Relaxed structures from a DFT study of these cases:
- an O vacancy with added Cl near the interface of amorphous Al2O3 on amorphous InGaZnO4
- an O vacancy near the interface of amorphous Al2O3 on amorphous InGaZnO4

They can include metastable forms and reference structures, such as a clean host or a free molecule. Learned potentials proposed many of the starting structures, and made any amorphous part.

A periodic cell (Al52ClGa20In20O157Zn20, charge +1), relaxed in r2SCAN:
270
Lattice="11 0 0 0 11 0 0 0 25.6374" pbc="T T T"
O 7.577 9.487 0.217
O 0.28 9.921 0.233
Ga 8.304 3.763 0.308
In 2.578 3.958 0.49
Zn 6.964 0.262 0.685
Zn 3.557 0.548 0.68
O 5.707 7.192 0.651
In 9.413 9.094 1.043
Ga 5.698 5.307 1.067
O 8.975 5.338 1.092
In 3.583 7.519 1.072
O 1.397 7.726 1.136
O 5.854 3.24 1.166
In 10.954 6.151 1.172
O 3.844 5.391 1.324
O 3.095 2.211 1.64
O 9.094 2.669 1.597
Zn 10.997 2.903 1.632
O 3.341 9.826 1.602
O 0.417 0.978 1.735
Zn 1.464 9.651 1.83
O 0.939 4.479 2.176
O 5.825 0.295 2.354
O 8.779 10.622 2.436
O 9.636 7.559 2.535
Ga 5.787 2.13 2.56
O 6.398 5.566 2.856
Zn 8.452 5.825 2.946
Ga 10.352 0.321 3.063
O 4.301 7.707 3.081
Ga 2.845 2.042 3.433
Zn 8.85 2.896 3.491
O 0.38 9.741 3.475
In 4.273 9.892 3.487
O 1.026 6.717 3.71
O 7.153 2.118 3.807
O 4.594 2.709 3.88
Zn 4.971 4.719 3.95
Ga 1.325 4.874 3.971
Ga 10.724 7.998 3.971
In 7.368 10.935 4.106
O 2.932 0.393 4.193
O 9.369 4.562 4.247
Zn 2.855 7.126 4.226
In 6.047 7.332 4.264
O 1.623 3.01 4.353
O 10.092 1.481 4.467
O 6.021 9.398 4.471
O 3.194 5.202 4.572
O 7.941 6.901 4.982
Zn 1.584 10.22 4.986
O 2.922 8.844 5.087
Ga 5.736 2.453 5.471
O 6.171 4.265 5.512
O 8.751 10.065 5.455
Zn 0.128 2.953 5.646
O 10.662 8.15 5.783
O 6.619 0.934 5.926
O 0.843 4.905 5.9
In 8.285 4.989 5.946
O 5.066 6.829 6.094
In 9.752 0.561 6.448
In 2.793 4.089 6.399
O 4.155 2.382 6.569
In 8.659 8.241 6.566
Zn 0.266 6.524 6.719
O 0.798 10.77 6.67
In 3.87 8.3 6.862
Zn 2.743 0.951 6.99
O 9.722 2.649 7.012
O 1.508 2.545 7.17
O 4.188 10.419 7.199
Zn 5.663 5.389 7.315
O 9.389 6.304 7.377
O 1.734 7.647 7.566
In 6.38 10.822 7.62
O 7.422 4.419 7.774
O 7.032 8.811 7.76
Ga 0.78 9.267 7.784
O 8.436 0.418 8.118
O 4.018 4.533 8.081
In 8.087 2.552 8.502
Ga 4.4 2.691 8.523
O 6.071 1.873 8.629
O 10.105 9.045 8.595
In 0.216 3.08 8.76
O 3.319 1.157 9.037
Zn 8.511 5.516 9.008
O 4.172 8.342 8.962
Ga 3.874 10.253 9.072
O 5.947 6.107 9.236
O 1.935 9.805 9.175
O 10.903 1.163 9.528
Zn 2.267 7.573 9.506
O 9.419 3.822 9.645
In 6.269 8.14 9.585
O 5.693 10.366 9.789
Zn 1.622 0.556 9.994
O 1.653 3.961 9.973
In 9.358 10.91 9.958
Ga 9.988 7.902 10.103
Ga 4.657 5.221 10.186
O 8.314 7.071 10.212
O 4.491 3.362 10.37
O 0.508 6.951 10.372
Zn 6.094 1.298 10.517
O 8.059 1.485 10.568
O 3.258 6.418 10.717
Ga 2.805 3.043 11.163
O 9.767 9.359 11.288
O 2.103 1.435 11.633
In 1.111 5.324 11.59
Cl 3.193 9.752 11.623
In 9.201 2.798 11.716
Zn 7.583 6.223 11.928
O 5.479 5.745 11.977
Ga 4.343 7.219 12.037
O 5.831 8.405 12.02
O 5.306 1.188 12.245
O 10.963 3.632 12.259
O 8.143 4.49 12.4
Zn 5.394 10.306 12.357
O 2.795 4.276 12.511
O 10.123 1.02 12.762
Ga 0.941 1.239 13.032
Ga 9.769 8.941 13.089
O 8.308 7.714 13.18
Zn 4.356 4.704 13.434
O 3.296 7.488 13.47
O 0.488 8.226 13.48
Ga 2.164 9.061 13.526
O 0.507 5.602 13.627
Ga 5.984 1.99 13.717
O 7.823 2.151 13.776
Ga 6.739 8.353 13.856
O 1.505 10.749 13.991
O 5.901 3.79 14.058
Al 0.067 3.96 14.057
Al 7.785 4.04 14.065
O 6.364 10.135 14.105
O 1.015 2.489 14.332
O 9.484 9.906 14.597
Al 0.568 6.914 14.707
In 9.345 1.038 14.797
O 9.449 3.778 14.854
O 7.472 5.577 15.025
O 5.714 7.582 15.243
O 3.086 9.213 15.189
O 4.136 5.682 15.289
Al 3.666 7.493 15.344
O 5.351 1.407 15.394
O 1.987 6.753 15.686
O 10.179 7.215 15.712
Al 1.952 10.453 15.747
Al 6.232 10.899 15.706
O 3.103 3.393 15.819
Al 5.832 5.652 15.818
Al 1.423 2.519 16.084
O 0.69 4.264 16.057
Al 2.467 5.035 16.073
Al 8.594 6.481 16.118
Al 9.81 8.977 16.089
O 7.871 0.271 16.253
O 2.289 1.021 16.341
O 8.141 8.262 16.325
Al 4.61 2.728 16.424
O 0.445 9.681 16.407
O 10.556 1.862 16.472
Al 9.818 3.55 16.672
O 5.746 4.087 16.787
O 5.518 9.732 16.801
Al 6.492 8.204 16.962
O 8.073 2.773 17.241
O 8.917 5.105 17.205
O 3.966 7.643 17.302
O 6.684 6.378 17.352
Al 7.281 4.277 17.646
O 2.714 10.155 17.701
Al 7.91 1.125 17.8
O 2.528 5.211 17.844
Al 4.176 9.301 17.86
O 4.307 1.931 17.951
O 1.548 2.59 18.073
Al 0.969 9.579 18.119
Al 2.64 1.066 18.179
Al 2.738 6.864 18.356
O 10.319 3.502 18.499
O 6.485 0.511 18.649
O 1.374 7.936 18.56
O 10.18 9.088 18.583
Al 10.893 1.789 18.666
Al 1.167 4.306 18.651
O 6.743 8.48 18.728
O 0.876 0.213 18.847
O 9.333 0.81 18.782
O 0.122 5.738 18.886
Al 9.464 5.03 19.218
Al 7.207 6.766 19.161
O 7.465 4.726 19.344
O 8.945 6.818 19.314
Al 10.695 7.425 19.279
Al 5.125 1.498 19.491
O 4.548 9.334 19.636
Al 9.477 10.297 19.682
Al 6.38 9.953 19.807
O 3.341 0.879 19.907
O 3.461 6.735 19.962
O 1.885 4.249 20.352
O 5.946 6.375 20.351
O 0.452 1.924 20.463
O 5.997 2.788 20.463
O 7.989 10.166 20.525
Al 0.974 0.205 20.738
Al 6.152 4.611 20.798
Al 4.849 7.754 20.755
O 2.055 9.754 20.847
O 5.571 0.337 20.889
O 9.777 4.705 20.948
O 0.107 7.469 21.006
Al 3.753 10.452 20.967
Al 2.956 5.474 21.079
O 10.444 10.377 21.104
Al 1.306 3.006 21.489
O 6.205 8.765 21.465
O 4.384 4.565 21.64
Al 6.606 1.647 21.83
Al 0.063 5.781 21.826
Al 1.659 8.175 21.78
O 3.617 8.267 22.008
O 1.834 6.29 22.17
Al 7.589 9.609 22.154
O 8.27 2.339 22.256
O 7.19 4.855 22.303
Al 8.871 4.194 22.394
O 1.006 0.471 22.549
O 2.698 2.458 22.507
O 0.453 3.993 22.645
O 3.869 10.934 22.771
Al 4.15 3.366 22.923
Al 10.608 10.245 22.889
O 6.988 0.1 23.017
O 9.063 9.08 23.005
O 5.614 2.392 23.133
O 9.788 5.939 23.098
Al 2.476 0.859 23.318
O 0.766 8.858 23.279
O 5.026 6.446 23.588
Al 4.149 7.918 23.635
Al 6.581 5.767 23.706
Al 9.283 7.462 23.771
Al 5.352 10.836 23.755
Al 8.714 1.731 23.879
O 10.004 0.539 24.197
O 9.321 3.547 24.206
O 7.581 7.171 24.192
Al 0.105 3.953 24.337
O 5.363 9.128 24.254
O 4.068 3.485 24.688
O 2.833 8.055 24.768
O 2.154 0.541 24.977
Al 5.72 2.649 25.022
Al 1.049 8.397 25.014
O 6.702 4.617 25.092
O 5.205 0.817 25.242
O 7.509 1.96 25.184
O 1.001 5.168 25.218
O 10.272 7.666 25.235
Al 6.563 8.229 25.201
O 0.597 2.591 25.341
Al 0.448 0.757 25.502

A periodic cell (Al52ClGa20In20O157Zn20, charge +2, net moment 1 μB), relaxed in r2SCAN:
270
Lattice="11 0 0 0 11 0 0 0 25.6374" pbc="T T T"
Ga 8.27 3.73 0.095
O 7.582 9.461 0.198
O 0.282 9.895 0.217
In 2.602 3.972 0.477
Zn 6.843 0.142 0.736
Zn 3.515 0.554 0.685
O 5.731 7.186 0.654
In 9.419 9.083 1.034
Ga 5.7 5.3 1.078
In 3.613 7.536 1.062
O 1.425 7.719 1.124
O 5.806 3.22 1.154
O 8.997 5.213 1.159
In 0.016 6.145 1.214
O 3.85 5.403 1.309
O 3.013 2.213 1.642
Zn 0.104 2.877 1.6
O 9.146 3.013 1.608
O 3.342 9.822 1.595
O 0.269 0.964 1.68
Zn 1.468 9.636 1.814
O 0.953 4.469 2.197
O 5.765 0.284 2.377
O 8.757 10.595 2.432
O 9.64 7.511 2.515
Ga 5.824 2.126 2.564
O 6.407 5.551 2.857
Zn 8.436 5.84 3.034
Ga 10.333 0.272 3.087
O 4.314 7.706 3.078
Ga 2.86 2.049 3.452
O 0.38 9.716 3.457
In 4.261 9.888 3.496
Zn 8.904 2.898 3.563
O 7.245 2.052 3.714
O 1.037 6.706 3.672
O 4.623 2.69 3.882
Zn 4.993 4.712 3.977
Ga 1.341 4.867 3.989
Ga 10.727 7.97 3.962
In 7.365 10.919 4.124
O 2.902 0.38 4.164
Zn 2.865 7.117 4.217
O 9.391 4.576 4.276
In 6.039 7.334 4.286
O 1.635 3.009 4.38
O 10.116 1.476 4.457
O 6.011 9.396 4.49
O 3.208 5.197 4.573
O 7.941 6.885 4.977
Zn 1.577 10.204 4.992
O 2.92 8.832 5.082
Ga 5.677 2.449 5.528
O 6.195 4.23 5.511
O 8.768 10.078 5.462
Zn 0.142 2.965 5.68
O 10.655 8.134 5.762
O 6.601 0.946 5.906
O 0.853 4.928 5.903
In 8.301 4.973 5.985
O 5.057 6.817 6.104
In 2.784 4.112 6.428
In 9.754 0.579 6.47
O 4.109 2.379 6.582
In 8.667 8.246 6.577
Zn 0.267 6.538 6.744
O 0.803 10.775 6.671
In 3.868 8.306 6.867
Zn 2.697 0.955 7.032
O 9.685 2.677 6.986
O 1.484 2.571 7.2
O 4.175 10.426 7.2
Zn 5.664 5.408 7.35
O 9.389 6.308 7.388
O 1.731 7.665 7.572
In 6.373 10.828 7.613
O 7.022 8.811 7.746
O 7.408 4.437 7.799
Ga 0.783 9.286 7.813
O 8.424 0.428 8.122
O 4.022 4.536 8.082
In 8.077 2.563 8.516
Ga 4.387 2.701 8.546
O 6.058 1.882 8.617
O 10.099 9.048 8.589
In 0.209 3.1 8.799
O 3.311 1.165 9.046
Zn 8.503 5.531 9.032
O 4.171 8.347 8.964
Ga 3.872 10.258 9.078
O 1.936 9.818 9.193
O 5.947 6.119 9.26
O 10.901 1.15 9.479
Zn 2.275 7.568 9.514
In 6.271 8.155 9.593
O 9.409 3.831 9.652
O 5.699 10.374 9.772
Zn 1.613 0.566 10.011
O 1.658 3.98 9.988
In 9.35 10.927 9.975
Ga 9.992 7.916 10.114
Ga 4.677 5.231 10.236
O 8.316 7.091 10.22
O 4.491 3.372 10.384
O 0.511 6.958 10.373
Zn 6.088 1.295 10.513
O 8.051 1.503 10.568
O 3.267 6.428 10.733
Ga 2.804 3.058 11.181
O 9.773 9.374 11.295
O 2.093 1.451 11.636
In 1.113 5.341 11.608
Cl 3.206 9.767 11.627
In 9.183 2.807 11.744
Zn 7.592 6.246 11.944
O 5.484 5.758 12.002
Ga 4.35 7.238 12.05
O 5.841 8.418 12.023
O 5.309 1.193 12.244
O 10.953 3.646 12.262
O 8.137 4.508 12.409
Zn 5.396 10.314 12.384
O 2.795 4.289 12.526
O 10.117 1.02 12.755
Ga 0.933 1.246 13.036
Ga 9.776 8.959 13.102
O 8.318 7.728 13.19
Zn 4.353 4.716 13.457
O 3.293 7.495 13.476
O 0.49 8.232 13.481
Ga 2.166 9.066 13.524
O 0.509 5.61 13.643
Ga 5.988 2 13.715
O 7.829 2.162 13.769
Ga 6.752 8.361 13.872
O 1.504 10.755 13.981
O 5.902 3.795 14.066
Al 0.059 3.969 14.061
Al 7.779 4.055 14.074
O 6.374 10.142 14.113
O 1 2.495 14.337
O 9.489 9.915 14.617
Al 0.57 6.928 14.718
In 9.343 1.043 14.803
O 9.445 3.788 14.862
O 7.47 5.59 15.034
O 3.094 9.227 15.187
O 4.136 5.694 15.297
Al 3.668 7.506 15.348
O 5.713 7.593 15.251
O 5.351 1.416 15.39
O 1.99 6.765 15.696
O 10.186 7.225 15.729
Al 1.953 10.464 15.732
Al 6.231 10.909 15.709
O 3.101 3.401 15.812
Al 5.831 5.667 15.829
Al 1.423 2.525 16.085
O 0.69 4.268 16.075
Al 2.468 5.044 16.074
Al 8.601 6.489 16.121
Al 9.815 8.986 16.118
O 7.867 0.282 16.26
O 2.289 1.026 16.337
O 8.14 8.267 16.328
Al 4.61 2.739 16.416
O 0.461 9.687 16.4
O 10.553 1.865 16.48
Al 9.819 3.557 16.679
O 5.744 4.098 16.791
O 5.526 9.745 16.812
Al 6.494 8.213 16.968
O 8.916 5.112 17.213
O 8.069 2.781 17.251
O 3.975 7.655 17.307
O 6.68 6.389 17.364
Al 7.279 4.288 17.647
O 2.723 10.166 17.711
Al 7.908 1.134 17.803
O 2.537 5.215 17.845
O 4.305 1.933 17.939
Al 4.183 9.313 17.864
O 1.551 2.585 18.078
Al 0.983 9.582 18.108
Al 2.645 1.065 18.172
Al 2.745 6.869 18.352
O 10.32 3.5 18.503
O 10.173 9.082 18.541
Al 1.172 4.305 18.639
O 1.379 7.939 18.555
O 6.485 0.518 18.667
Al 10.892 1.787 18.659
O 6.751 8.491 18.738
O 0.872 0.208 18.85
O 9.329 0.809 18.784
O 0.126 5.732 18.89
Al 9.467 5.026 19.225
Al 7.217 6.775 19.16
O 7.459 4.737 19.347
O 8.953 6.818 19.324
Al 10.701 7.422 19.262
Al 5.113 1.497 19.476
O 4.564 9.352 19.646
Al 9.481 10.285 19.659
Al 6.391 9.967 19.81
O 3.371 0.865 19.904
O 3.477 6.74 19.958
O 1.899 4.247 20.34
O 5.965 2.822 20.428
O 5.963 6.399 20.366
O 0.451 1.915 20.469
O 8.002 10.157 20.527
Al 0.959 0.199 20.737
Al 4.856 7.767 20.749
Al 6.151 4.636 20.781
O 2.048 9.753 20.844
O 5.615 0.362 20.93
O 9.773 4.674 20.953
O 0.122 7.468 20.983
Al 3.739 10.433 20.973
Al 2.964 5.473 21.069
O 10.442 10.348 21.087
Al 1.31 3.011 21.475
O 6.201 8.789 21.492
O 4.39 4.568 21.651
Al 6.578 1.719 21.753
Al 0.073 5.776 21.808
Al 1.661 8.16 21.761
O 3.623 8.291 21.994
Al 7.618 9.579 22.143
O 1.85 6.296 22.157
O 8.238 2.296 22.251
O 7.185 4.823 22.295
Al 8.867 4.14 22.393
O 2.696 2.431 22.486
O 0.991 0.437 22.558
O 0.49 4.008 22.638
O 3.87 10.928 22.773
Al 4.141 3.342 22.902
Al 10.616 10.195 22.867
O 9.074 9.046 22.993
O 7.105 0.098 23.105
O 5.599 2.335 23.128
O 9.83 5.973 23.069
Al 2.462 0.845 23.315
O 0.764 8.817 23.276
O 5.048 6.48 23.584
Al 4.157 7.944 23.618
Al 6.584 5.762 23.677
Al 5.365 10.852 23.733
Al 8.459 1.353 23.768
Al 9.309 7.447 23.771
O 9.939 0.443 24.163
O 9.306 3.67 24.162
O 7.607 7.137 24.199
O 5.386 9.144 24.237
Al 0.084 3.953 24.314
O 4.061 3.462 24.668
O 2.852 8.066 24.761
O 2.127 0.541 24.976
Al 5.686 2.619 25.031
Al 1.062 8.375 25.006
O 6.676 4.62 25.08
O 5.199 0.795 25.249
O 7.515 1.948 25.187
O 1.001 5.134 25.241
Al 6.568 8.203 25.171
O 0.522 2.555 25.294
O 10.269 7.624 25.266
Al 0.391 0.731 25.447

A periodic cell (Al52ClGa20In20O157Zn20, charge +3), relaxed in r2SCAN:
270
Lattice="11 0 0 0 11 0 0 0 25.6374" pbc="T T T"
O 7.572 9.477 0.231
O 0.277 9.911 0.235
Ga 8.292 3.756 0.269
In 2.583 3.957 0.496
Zn 6.947 0.242 0.705
Zn 3.55 0.543 0.688
O 5.701 7.178 0.656
In 9.412 9.093 1.048
Ga 5.691 5.291 1.079
O 8.975 5.316 1.097
In 3.577 7.514 1.083
O 1.396 7.721 1.146
O 5.845 3.238 1.171
In 10.963 6.146 1.174
O 3.84 5.386 1.347
O 9.113 2.743 1.614
Zn 0.031 2.889 1.635
O 3.34 9.821 1.615
O 0.396 0.967 1.732
O 3.083 2.206 1.651
Zn 1.462 9.648 1.834
O 0.934 4.482 2.187
O 5.819 0.301 2.376
O 8.768 10.64 2.429
O 9.632 7.548 2.536
Ga 5.785 2.138 2.572
O 6.396 5.56 2.871
Zn 8.445 5.83 2.951
Ga 10.347 0.31 3.074
O 4.305 7.699 3.093
Ga 2.845 2.044 3.447
Zn 8.858 2.887 3.515
O 0.372 9.735 3.48
In 4.271 9.895 3.499
O 1.024 6.718 3.725
O 7.152 2.134 3.818
O 4.593 2.725 3.892
Zn 4.957 4.729 3.954
Ga 1.316 4.873 3.984
Ga 10.714 7.994 3.978
In 7.358 10.936 4.109
O 2.935 0.399 4.215
O 9.374 4.57 4.231
Zn 2.851 7.127 4.226
In 6.051 7.335 4.277
O 1.621 3.014 4.364
O 10.093 1.488 4.465
O 6.016 9.396 4.485
O 3.186 5.209 4.588
O 7.945 6.898 4.992
Zn 1.581 10.219 4.987
O 2.918 8.841 5.083
O 8.755 10.068 5.443
Ga 5.722 2.453 5.482
O 6.167 4.274 5.54
Zn 0.141 2.942 5.665
O 10.652 8.146 5.792
O 6.601 0.932 5.924
O 0.834 4.907 5.914
In 8.323 4.992 5.947
O 5.061 6.824 6.104
In 9.745 0.567 6.443
In 2.785 4.105 6.42
O 4.145 2.4 6.582
In 8.654 8.252 6.572
Zn 0.269 6.53 6.731
O 0.792 10.777 6.667
In 3.86 8.298 6.867
Zn 2.732 0.953 6.989
O 9.709 2.665 7.007
O 1.505 2.558 7.192
O 4.172 10.416 7.199
Zn 5.679 5.389 7.3
O 9.387 6.301 7.391
O 1.732 7.655 7.564
In 6.367 10.816 7.614
O 7.426 4.427 7.765
O 7.024 8.807 7.758
Ga 0.771 9.273 7.78
O 8.427 0.417 8.104
O 4.028 4.547 8.104
In 8.082 2.541 8.505
Ga 4.392 2.679 8.532
O 6.068 1.878 8.626
O 10.093 9.046 8.588
In 0.199 3.092 8.771
O 3.308 1.153 9.037
Zn 8.49 5.52 9.012
O 4.164 8.338 8.971
Ga 3.862 10.252 9.074
O 5.947 6.106 9.213
O 1.92 9.803 9.18
O 10.887 1.174 9.532
Zn 2.253 7.598 9.512
In 6.265 8.151 9.59
O 9.39 3.826 9.652
O 5.689 10.366 9.772
In 9.353 10.897 9.938
Zn 1.606 0.559 9.988
O 1.632 3.967 9.998
Ga 4.613 5.218 10.117
Ga 9.98 7.904 10.101
O 8.306 7.068 10.212
O 4.475 3.361 10.371
O 0.502 6.957 10.364
Zn 6.089 1.279 10.509
O 8.052 1.468 10.562
O 3.241 6.411 10.71
Ga 2.8 3.042 11.167
O 9.756 9.359 11.284
O 2.084 1.442 11.627
In 1.123 5.354 11.593
Cl 3.2 9.763 11.619
In 9.175 2.766 11.731
O 5.475 5.729 11.943
Zn 7.574 6.235 11.929
Ga 4.346 7.217 12.017
O 5.839 8.395 12.002
O 5.308 1.181 12.238
O 10.912 3.675 12.275
O 8.162 4.508 12.404
Zn 5.394 10.297 12.368
O 2.792 4.275 12.525
O 10.132 1.032 12.765
Ga 0.952 1.215 13.041
Ga 9.771 8.934 13.083
O 8.31 7.706 13.182
Zn 4.378 4.716 13.409
O 3.305 7.483 13.455
O 0.494 8.228 13.467
Ga 2.174 9.057 13.516
O 0.521 5.611 13.621
Ga 5.995 1.987 13.7
O 7.838 2.161 13.753
Ga 6.75 8.353 13.865
O 5.915 3.792 14.025
O 1.508 10.74 13.992
Al 0.066 3.983 14.091
Al 7.79 4.05 14.074
O 6.369 10.133 14.103
O 1.024 2.503 14.308
O 9.482 9.903 14.588
Al 0.578 6.927 14.702
In 9.339 1.028 14.796
O 9.443 3.799 14.862
O 7.469 5.581 15.03
O 5.717 7.585 15.248
O 3.097 9.212 15.177
O 4.142 5.681 15.273
Al 3.676 7.496 15.334
O 5.362 1.417 15.378
O 1.997 6.758 15.68
O 10.189 7.217 15.707
Al 1.962 10.447 15.747
Al 6.232 10.902 15.703
O 3.106 3.394 15.812
Al 5.831 5.669 15.827
O 0.696 4.27 16.029
Al 1.43 2.523 16.073
Al 2.476 5.039 16.059
Al 8.605 6.482 16.108
Al 9.813 8.978 16.082
O 7.871 0.28 16.249
O 2.29 1.021 16.331
O 8.146 8.258 16.323
O 10.558 1.872 16.441
Al 4.615 2.73 16.413
O 0.448 9.68 16.402
Al 9.806 3.549 16.675
O 5.75 4.091 16.772
O 5.526 9.737 16.806
Al 6.5 8.209 16.967
O 8.079 2.785 17.244
O 8.926 5.118 17.217
O 3.971 7.645 17.297
O 6.682 6.379 17.364
Al 7.278 4.292 17.643
O 2.715 10.154 17.692
Al 7.914 1.134 17.798
O 2.516 5.214 17.834
O 4.312 1.931 17.937
Al 4.18 9.303 17.858
O 1.547 2.587 18.066
Al 0.97 9.581 18.111
Al 2.647 1.067 18.167
Al 2.74 6.868 18.343
O 10.329 3.505 18.495
O 1.369 7.934 18.558
O 10.178 9.088 18.578
O 6.493 0.52 18.653
Al 10.903 1.788 18.681
Al 1.181 4.294 18.655
O 6.756 8.484 18.734
O 9.342 0.814 18.776
O 0.882 0.209 18.851
O 0.131 5.729 18.934
Al 9.454 5.02 19.226
Al 7.207 6.769 19.167
O 7.468 4.732 19.346
O 8.955 6.817 19.333
Al 10.694 7.432 19.263
Al 5.129 1.51 19.48
O 4.553 9.341 19.637
Al 9.478 10.3 19.678
Al 6.387 9.962 19.806
O 3.344 0.894 19.898
O 3.467 6.734 19.948
O 1.9 4.235 20.35
O 5.949 6.382 20.362
O 0.454 1.919 20.471
O 5.986 2.8 20.465
O 7.994 10.176 20.532
Al 0.984 0.197 20.739
Al 6.151 4.616 20.802
Al 4.849 7.764 20.751
O 5.572 0.347 20.888
O 2.082 9.756 20.857
O 9.764 4.69 20.957
O 0.12 7.46 21.002
Al 3.773 10.484 20.958
Al 2.966 5.469 21.06
O 10.461 10.348 21.096
Al 1.32 2.995 21.495
O 6.2 8.777 21.472
O 4.383 4.577 21.659
Al 6.596 1.652 21.827
Al 0.049 5.748 21.838
Al 1.686 8.193 21.792
O 3.616 8.221 22.021
O 1.815 6.292 22.132
Al 7.592 9.612 22.158
O 8.261 2.331 22.252
O 7.184 4.85 22.309
Al 8.851 4.165 22.398
O 2.705 2.446 22.513
O 1.007 0.462 22.55
O 0.469 3.997 22.643
O 3.877 10.922 22.773
Al 4.15 3.363 22.933
Al 10.608 10.237 22.888
O 6.999 0.106 23.03
O 9.066 9.072 23.003
O 5.614 2.387 23.142
O 9.784 5.941 23.096
Al 2.48 0.845 23.323
O 0.768 8.847 23.279
O 5.024 6.434 23.631
Al 6.586 5.76 23.714
Al 4.153 7.915 23.652
Al 9.28 7.46 23.777
Al 5.357 10.831 23.763
Al 8.69 1.692 23.87
O 9.998 0.523 24.192
O 9.319 3.536 24.194
O 7.582 7.163 24.203
Al 0.105 3.936 24.335
O 5.367 9.123 24.262
O 4.068 3.481 24.697
O 2.83 8.045 24.774
O 2.154 0.527 24.981
Al 5.713 2.637 25.031
Al 1.048 8.39 25.02
O 6.704 4.612 25.099
O 7.516 1.959 25.203
O 1 5.154 25.22
O 10.271 7.655 25.243
Al 6.563 8.22 25.21
O 5.207 0.809 25.254
O 0.591 2.576 25.34
Al 0.443 0.743 25.496
